Relaxed surfaces of Zr2Co5GeB2 (P4/mbm)

Miller indices refer to the conventional cell with roughly a = 8.7 Å, c = 3.0 Å. A slab's termination, or an adsorbate's site, needn't be the most stable one. Unless it was free, the lattice is the bulk crystal's, which may come from another functional.

A (110) slab (16 B, 40 Co, 8 Ge and 16 Zr atoms), relaxed in r2SCAN:
80
Lattice="6.0848 0 0 0 12.3062 0 0 0 27.3062" pbc="T T F"
Ge 0 0.001 7.714
Ge 3.042 6.152 7.714
Co 1.39 1.79 8.52
Co 4.695 1.79 8.521
Co 1.653 4.363 8.52
Co 4.432 4.363 8.521
Zr 0 9.218 8.453
Zr 3.042 9.241 8.453
B 3.042 2.998 8.984
B 0 3.155 8.984
Co 1.569 7.124 9.309
Co 4.516 7.124 9.309
Co 1.474 11.335 9.309
Co 4.611 11.335 9.309
Zr 3.042 0.915 10.483
Zr 0 5.239 10.483
Zr 0 0.94 10.589
Co 1.521 3.077 10.601
Co 4.564 3.077 10.601
Zr 3.042 5.213 10.589
B 0 7.751 10.552
B 3.042 7.772 10.611
Co 1.521 9.23 10.564
Co 4.564 9.23 10.564
B 0 10.687 10.611
B 3.042 10.709 10.552
Co 1.51 7.096 11.891
Co 4.575 7.096 11.891
Co 1.533 11.363 11.891
Co 4.552 11.363 11.891
B 0 3.09 12.022
B 3.042 3.064 12.022
Co 1.535 1.776 12.719
Co 4.55 1.776 12.719
Co 1.507 4.377 12.719
Co 4.577 4.377 12.719
Zr 0 9.217 12.755
Zr 3.042 9.242 12.755
Ge 0 -0.001 13.654
Ge 3.042 0.001 13.652
Ge 0 6.152 13.652
Ge 3.042 6.154 13.654
Zr 0 3.064 14.551
Zr 3.042 3.089 14.551
Co 1.535 7.929 14.587
Co 4.55 7.929 14.587
Co 1.507 10.53 14.587
Co 4.577 10.53 14.587
B 0 9.243 15.285
B 3.042 9.217 15.285
Co 1.51 0.943 15.415
Co 4.575 0.943 15.415
Co 1.533 5.21 15.415
Co 4.552 5.21 15.415
B 3.042 1.619 16.695
Co 1.521 3.077 16.742
Co 4.564 3.077 16.743
B 0 4.534 16.695
Zr 0 7.093 16.717
Co 1.521 9.23 16.705
Co 4.564 9.23 16.705
Zr 3.042 11.366 16.717
B 0 1.598 16.754
B 3.042 4.555 16.754
Zr 3.042 7.068 16.823
Zr 0 11.392 16.823
Co 1.569 0.971 17.998
Co 4.516 0.971 17.998
Co 1.474 5.182 17.998
Co 4.611 5.182 17.998
B 3.042 9.151 18.322
B 0 9.308 18.322
Co 1.39 7.943 18.786
Co 4.695 7.943 18.786
Co 1.653 10.516 18.786
Co 4.432 10.516 18.786
Zr 0 3.065 18.854
Zr 3.042 3.088 18.854
Ge 3.042 -0.001 19.592
Ge 0 6.154 19.592

A (110) slab (16 B, 40 Co, 8 Ge and 16 Zr atoms), relaxed in r2SCAN with the first 28 atoms held:
80
Lattice="6.0848 0 0 0 12.3062 0 0 0 26.4004" pbc="T T F"
Co 1.521 7.094 11.875
Co 4.564 7.094 11.875
Co 1.521 11.366 11.875
Co 4.564 11.366 11.875
B 0 3.077 12.038
B 3.042 3.077 12.038
Co 1.521 1.778 12.712
Co 4.564 1.778 12.712
Co 1.521 4.375 12.712
Co 4.564 4.375 12.712
Zr 0 9.23 12.747
Zr 3.042 9.23 12.747
Ge 0 0 13.653
Ge 3.042 0 13.653
Ge 0 6.153 13.653
Ge 3.042 6.153 13.653
Zr 0 3.077 14.559
Zr 3.042 3.077 14.559
Co 1.521 7.931 14.594
Co 4.564 7.931 14.594
Co 1.521 10.529 14.594
Co 4.564 10.529 14.594
B 0 9.23 15.268
B 3.042 9.23 15.268
Co 1.521 0.941 15.431
Co 4.564 0.941 15.431
Co 1.521 5.212 15.431
Co 4.564 5.212 15.431
Ge 0 6.188 7.58
Ge 3.042 6.188 7.58
Ge 0 12.271 7.58
Ge 3.042 12.271 7.58
Zr 0 9.23 8.403
Zr 3.042 9.23 8.403
Co 1.521 1.753 8.467
Co 4.564 1.753 8.467
Co 1.521 4.4 8.467
Co 4.564 4.4 8.467
B 0 3.077 9.004
B 3.042 3.077 9.004
Co 1.521 7.138 9.302
Co 4.564 7.138 9.302
Co 1.521 11.322 9.302
Co 4.564 11.322 9.302
Zr 0 0.925 10.52
Zr 3.042 0.925 10.52
Zr 0 5.228 10.52
Zr 3.042 5.228 10.52
Co 1.521 3.077 10.582
Co 4.564 3.077 10.582
B 0 7.778 10.59
B 3.042 7.778 10.59
Co 1.521 9.23 10.563
Co 4.564 9.23 10.563
B 0 10.681 10.59
B 3.042 10.681 10.59
Zr 0 7.082 16.749
Zr 3.042 7.082 16.749
Co 1.521 9.23 16.731
Co 4.564 9.23 16.731
Zr 0 11.377 16.749
Zr 3.042 11.377 16.749
B 0 1.599 16.785
B 3.042 1.599 16.785
Co 1.521 3.077 16.773
Co 4.564 3.077 16.773
B 0 4.554 16.785
B 3.042 4.554 16.785
Co 1.521 0.913 18.031
Co 4.564 0.913 18.031
Co 1.521 5.24 18.031
Co 4.564 5.24 18.031
B 0 9.23 18.3
B 3.042 9.23 18.3
Co 1.521 7.789 18.788
Co 4.564 7.789 18.788
Co 1.521 10.67 18.788
Co 4.564 10.67 18.788
Zr 0 3.077 18.864
Zr 3.042 3.077 18.864

A (100) slab (16 B, 40 Co, 8 Ge and 16 Zr atoms), relaxed in r2SCAN with the first 40 atoms held:
80
Lattice="6.0848 0 0 0 8.7018 0 0 0 31.9021" pbc="T T F"
Zr 0 1.535 11.851
Zr 3.042 1.535 11.851
Co 1.521 3.759 12.238
Co 4.564 3.759 12.238
Co 1.521 8.11 12.745
Co 4.564 8.11 12.745
Zr 0 5.886 13.132
Zr 3.042 5.886 13.132
B 0 3.318 13.633
B 3.042 3.318 13.633
Co 1.521 1.922 14.075
Co 4.564 1.922 14.075
Ge 0 0 14.667
Ge 3.042 0 14.667
Co 1.521 4.351 14.667
Co 4.564 4.351 14.667
Co 1.521 6.78 15.259
Co 4.564 6.78 15.259
B 0 5.384 15.7
B 3.042 5.384 15.7
Zr 0 2.816 16.202
Zr 3.042 2.816 16.202
Co 1.521 0.592 16.589
Co 4.564 0.592 16.589
Co 1.521 4.943 17.096
Co 4.564 4.943 17.096
Zr 0 7.167 17.483
Zr 3.042 7.167 17.483
B 0 1.033 17.984
B 3.042 1.033 17.984
Co 1.521 2.429 18.426
Co 4.564 2.429 18.426
Co 1.521 0 19.018
Co 4.564 0 19.018
Ge 0 4.351 19.018
Ge 3.042 4.351 19.018
Co 1.521 6.273 19.61
Co 4.564 6.273 19.61
B 0 7.668 20.051
B 3.042 7.668 20.051
Zr 0 3.056 7.634
Zr 3.042 3.056 7.634
Co 1.521 0.765 7.897
Co 4.564 0.765 7.897
Co 1.521 4.913 8.603
Co 4.564 4.913 8.603
Zr 0 7.098 8.688
Zr 3.042 7.098 8.688
B 0 1.081 9.24
B 3.042 1.081 9.24
Co 1.521 2.457 9.795
Co 4.564 2.457 9.795
Co 1.521 8.684 10.282
Co 4.564 8.684 10.282
Ge 0 4.369 10.382
Ge 3.042 4.369 10.382
Co 1.521 6.303 10.926
Co 4.564 6.303 10.926
B 0 7.673 11.31
B 3.042 7.673 11.31
Zr 0 1.543 20.621
Zr 3.042 1.543 20.621
Co 1.521 3.762 20.968
Co 4.564 3.762 20.968
Co 1.521 8.1 21.408
Co 4.564 8.1 21.408
Zr 0 5.859 21.819
Zr 3.042 5.859 21.819
B 0 3.325 22.451
B 3.042 3.325 22.451
Co 1.521 1.93 22.789
Co 4.564 1.93 22.789
Ge 0 8.677 23.265
Ge 3.042 8.677 23.265
Co 1.521 4.351 23.491
Co 4.564 4.351 23.491
Co 1.521 6.782 23.911
Co 4.564 6.782 23.911
B 0 5.539 24.174
B 3.042 5.539 24.174
